Relaxed structures: Pn-3m Cu2O(111) on R-3m CuInO2(01-12)

2 cells of Cu2O(111) on 3 of CuInO2(01-12), with [10-1] along [01-1-1]; the film is strained by +1.6% and −4.7% in the plane and +2.6% along its normal. The learned potential PET-MAD placed the film on the substrate, for up to three pairs of terminations. DFT then relaxed up to 6 Å on each side of the interface, with the rest of the substrate held and the rest of the film rigid, and the same atoms of each slab alone.

The interface (99 Cu, 27 In and 90 O atoms), relaxed in r2SCAN+rVV10:
216
Lattice="0 6.0915 0 -9.8979 0 0 0 0 60.48" pbc="T T F"
O -6.599 0.641 7.579
O -3.299 0.641 7.579
O 0 0.641 7.579
In -8.248 1.771 8.18
In -4.949 1.771 8.18
In -1.65 1.771 8.18
Cu -6.598 5.005 8.175
Cu -3.299 5.005 8.175
Cu 0 5.005 8.175
O -6.598 3.211 8.602
O -3.299 3.211 8.602
O 0.001 3.211 8.602
O -8.248 1.597 10.328
O -4.949 1.597 10.328
O -1.65 1.597 10.328
In -6.599 2.924 10.791
In -3.3 2.924 10.791
In 0 2.924 10.791
Cu -8.246 5.954 10.891
Cu -4.947 5.954 10.891
Cu -1.647 5.954 10.891
O -8.248 4.205 11.385
O -4.949 4.205 11.385
O -1.65 4.205 11.385
O -6.599 2.47 12.938
O -3.299 2.47 12.938
O 0 2.47 12.938
Cu -6.599 0.731 13.511
Cu -3.299 0.731 13.511
Cu 0 0.731 13.511
In -8.248 3.776 13.511
In -4.949 3.776 13.511
In -1.65 3.776 13.511
O -6.599 5.083 14.083
O -3.299 5.083 14.083
O 0 5.083 14.083
O -8.248 3.364 15.652
O -4.949 3.364 15.652
O -1.65 3.364 15.652
Cu -8.248 1.624 16.225
Cu -4.949 1.624 16.225
Cu -1.65 1.624 16.225
In -6.599 4.67 16.225
In -3.299 4.67 16.225
In 0 4.67 16.225
O -8.248 5.976 16.797
O -4.949 5.976 16.797
O -1.65 5.976 16.797
O -6.599 4.257 18.366
O -3.299 4.257 18.366
O 0 4.257 18.366
Cu -6.599 2.518 18.939
Cu -3.299 2.518 18.939
Cu 0 2.518 18.939
In -8.248 5.563 18.939
In -4.949 5.563 18.939
In -1.65 5.563 18.939
O -6.599 0.778 19.511
O -3.299 0.778 19.511
O 0 0.778 19.511
O -8.248 5.151 21.08
O -4.949 5.151 21.08
O -1.65 5.151 21.08
In -6.599 0.365 21.653
In -3.299 0.365 21.653
In 0 0.365 21.653
Cu -8.248 3.411 21.653
Cu -4.949 3.411 21.653
Cu -1.65 3.411 21.653
O -8.248 1.672 22.225
O -4.949 1.672 22.225
O -1.65 1.672 22.225
O -6.599 6.044 23.794
O -3.299 6.044 23.794
O 0 6.044 23.794
In -8.248 1.259 24.367
In -4.949 1.259 24.367
In -1.65 1.259 24.367
Cu -6.599 4.304 24.367
Cu -3.299 4.304 24.367
Cu 0 4.304 24.367
O -6.599 2.565 24.939
O -3.299 2.565 24.939
O 0 2.565 24.939
O -4.946 0.84 26.491
O -1.633 0.844 26.516
O -8.271 0.852 26.505
In -6.606 2.146 27.044
In -3.286 2.137 27.073
In -0.011 2.177 27.085
Cu -8.266 5.204 27.062
Cu -4.922 5.203 27.081
Cu -1.66 5.213 27.156
O -4.937 3.444 27.58
O -8.256 3.463 27.619
O -1.658 3.468 27.726
O -6.603 1.708 29.154
O -3.319 1.672 29.181
O -9.89 1.778 29.252
Cu -9.886 0.009 29.724
In -4.976 2.995 29.681
Cu -6.497 6.047 29.654
In -8.215 3.108 29.766
Cu -3.399 5.976 29.767
In -1.653 3.022 29.863
O -6.52 4.325 30.2
O -3.377 4.176 30.445
O -9.851 4.401 30.404
O -2.717 0.473 31.746
O -7.824 2.518 31.801
Cu -9.33 5.372 32.083
Cu -3.971 3.68 32.212
Cu -6.974 1.012 32.331
Cu -1.964 1.929 32.428
Cu -6.908 4.082 32.398
Cu -4.38 0.145 32.451
Cu -1.92 5.128 32.58
Cu -9.373 2.882 32.707
O -1.204 3.456 33.046
O -6.055 5.662 32.956
O -9.223 5.985 33.916
O -4.313 3.136 33.985
Cu -0.978 0.064 34.747
Cu -8.45 1.38 34.717
Cu -3.533 1.628 34.742
Cu -6.001 3.014 34.713
Cu -8.467 4.469 34.702
Cu -1.107 3.171 34.839
Cu -3.551 4.66 34.776
Cu -6.018 5.939 34.769
O -2.709 0.107 35.426
O -7.7 2.926 35.429
O -0.97 3.034 36.641
O -5.922 6.089 36.595
Cu -5.148 1.515 37.259
Cu -0.199 1.515 37.257
Cu -7.624 3.038 37.258
Cu -2.675 3.039 37.258
Cu -5.148 4.561 37.257
Cu -0.199 4.561 37.259
Cu -7.624 6.085 37.258
Cu -2.675 6.084 37.258
O -4.373 3.038 37.931
O -9.322 6.084 37.931
O -7.573 3.039 39.097
O -2.624 6.085 39.097
Cu -6.798 1.515 39.768
Cu -1.849 1.515 39.771
Cu -9.273 3.039 39.769
Cu -4.325 3.038 39.77
Cu -6.798 4.561 39.771
Cu -1.849 4.561 39.768
Cu -9.274 6.084 39.77
Cu -4.324 6.085 39.769
O -1.074 3.038 40.443
O -6.023 6.084 40.443
O -4.274 3.039 41.608
O -9.223 6.085 41.608
Cu -8.448 1.515 42.282
Cu -3.498 1.515 42.28
Cu -5.974 3.039 42.281
Cu -1.026 3.038 42.282
Cu -8.447 4.561 42.28
Cu -3.499 4.561 42.282
Cu -5.975 6.084 42.282
Cu -1.025 6.085 42.281
O -7.673 3.038 42.954
O -2.724 6.084 42.954
O -0.975 3.039 44.12
O -5.924 6.085 44.12
Cu -5.148 1.515 44.794
Cu -0.199 1.515 44.792
Cu -7.624 3.038 44.793
Cu -2.675 3.039 44.793
Cu -5.148 4.561 44.792
Cu -0.199 4.561 44.794
Cu -7.624 6.085 44.793
Cu -2.675 6.084 44.793
O -4.373 3.038 45.466
O -9.322 6.084 45.466
O -7.573 3.039 46.632
O -2.624 6.085 46.632
Cu -6.798 1.515 47.303
Cu -1.849 1.515 47.306
Cu -9.273 3.039 47.305
Cu -4.325 3.038 47.305
Cu -6.798 4.561 47.306
Cu -1.849 4.561 47.303
Cu -9.274 6.084 47.305
Cu -4.324 6.085 47.305
O -1.074 3.038 47.978
O -6.023 6.084 47.978
O -4.248 3.033 49.116
O -9.197 6.079 49.116
Cu -8.418 1.564 49.646
Cu -3.47 4.61 49.646
Cu -5.966 3.031 49.74
Cu -1.017 6.077 49.74
Cu -3.482 1.51 49.794
Cu -0.959 2.845 49.812
Cu -8.431 4.556 49.794
Cu -5.907 5.89 49.812
O -7.65 3.042 50.438
O -2.701 6.088 50.438
O -0.828 2.615 51.648
O -5.777 5.661 51.648
Cu -7.428 1.986 52.005
Cu -2.479 5.032 52.005
Cu -9.865 1.077 52.2
Cu -5.056 1.186 52.179
Cu -2.58 2.635 52.23
Cu -4.916 4.122 52.2
Cu -0.107 4.232 52.179
Cu -7.529 5.681 52.23
O -4.244 2.61 52.926
O -9.193 5.656 52.926

The strained slab of Pn-3m Cu2O(111) alone (72 Cu and 36 O atoms), relaxed in r2SCAN+rVV10:
108
Lattice="0 6.0915 0 -9.8979 0 0 0 0 34.56" pbc="T T F"
O -7.859 3.408 6.633
O -2.914 5.716 6.66
Cu -9.483 3.086 7.344
Cu -2.142 4.231 7.332
Cu -7.11 4.899 7.317
Cu -2.029 1.028 7.392
Cu -6.988 2.003 7.377
Cu -4.543 6.039 7.361
Cu -5.048 3.671 7.612
Cu -0.065 5.453 7.616
O -6.267 0.366 7.861
O -1.302 2.667 7.863
O -9.219 0.213 9.14
O -4.264 2.825 9.12
Cu -6.086 0.177 9.713
Cu -1.131 2.863 9.713
Cu -3.543 1.28 9.751
Cu -8.485 1.757 9.759
Cu -3.489 4.323 9.849
Cu -0.991 0.037 9.903
Cu -5.928 2.997 9.901
Cu -8.436 4.805 9.857
O -7.666 3.245 10.439
O -2.729 5.884 10.44
O -0.974 3.045 11.553
O -5.923 6.085 11.553
Cu -0.199 1.519 12.249
Cu -5.148 4.565 12.249
Cu -5.148 1.519 12.251
Cu -7.624 3.042 12.251
Cu -2.675 3.043 12.25
Cu -0.199 4.564 12.251
Cu -7.623 6.088 12.25
Cu -2.675 6.087 12.251
O -4.373 3.042 12.923
O -9.322 6.087 12.923
O -7.573 3.042 14.089
O -2.624 6.088 14.089
Cu -6.798 1.519 14.761
Cu -1.849 1.519 14.763
Cu -9.273 3.043 14.762
Cu -4.325 3.042 14.762
Cu -6.798 4.564 14.763
Cu -1.849 4.565 14.761
Cu -9.274 6.087 14.762
Cu -4.324 6.088 14.762
O -1.074 3.042 15.435
O -6.023 6.087 15.435
O -4.274 3.042 16.601
O -9.223 6.088 16.601
Cu -8.447 1.519 17.275
Cu -3.498 1.519 17.273
Cu -5.974 3.043 17.274
Cu -1.026 3.042 17.274
Cu -8.447 4.565 17.273
Cu -3.499 4.564 17.275
Cu -5.975 6.087 17.274
Cu -1.025 6.088 17.274
O -7.673 3.042 17.947
O -2.724 6.087 17.947
O -0.975 3.042 19.113
O -5.924 6.088 19.113
Cu -5.148 1.519 19.787
Cu -0.199 1.519 19.784
Cu -7.624 3.042 19.786
Cu -2.675 3.043 19.785
Cu -5.148 4.565 19.784
Cu -0.199 4.564 19.787
Cu -7.623 6.088 19.785
Cu -2.675 6.087 19.786
O -4.373 3.042 20.458
O -9.322 6.087 20.458
O -7.573 3.042 21.624
O -2.624 6.088 21.624
Cu -6.798 1.519 22.296
Cu -1.849 1.519 22.298
Cu -9.273 3.043 22.297
Cu -4.325 3.042 22.297
Cu -6.798 4.564 22.298
Cu -1.849 4.565 22.296
Cu -9.274 6.087 22.297
Cu -4.324 6.088 22.297
O -1.074 3.042 22.97
O -6.023 6.087 22.97
O -4.248 3.037 24.109
O -9.197 6.082 24.109
Cu -8.418 1.568 24.639
Cu -3.47 4.613 24.639
Cu -5.966 3.035 24.733
Cu -1.017 6.08 24.733
Cu -3.482 1.514 24.787
Cu -0.959 2.848 24.805
Cu -8.431 4.56 24.787
Cu -5.907 5.894 24.805
O -2.701 0 25.43
O -7.65 3.046 25.43
O -0.828 2.619 26.641
O -5.777 5.665 26.641
Cu -7.428 1.99 26.998
Cu -2.479 5.036 26.998
Cu -9.865 1.08 27.193
Cu -5.055 1.19 27.171
Cu -2.58 2.638 27.223
Cu -4.916 4.126 27.193
Cu -0.106 4.236 27.171
Cu -7.529 5.684 27.223
O -4.244 2.614 27.919
O -9.193 5.66 27.919
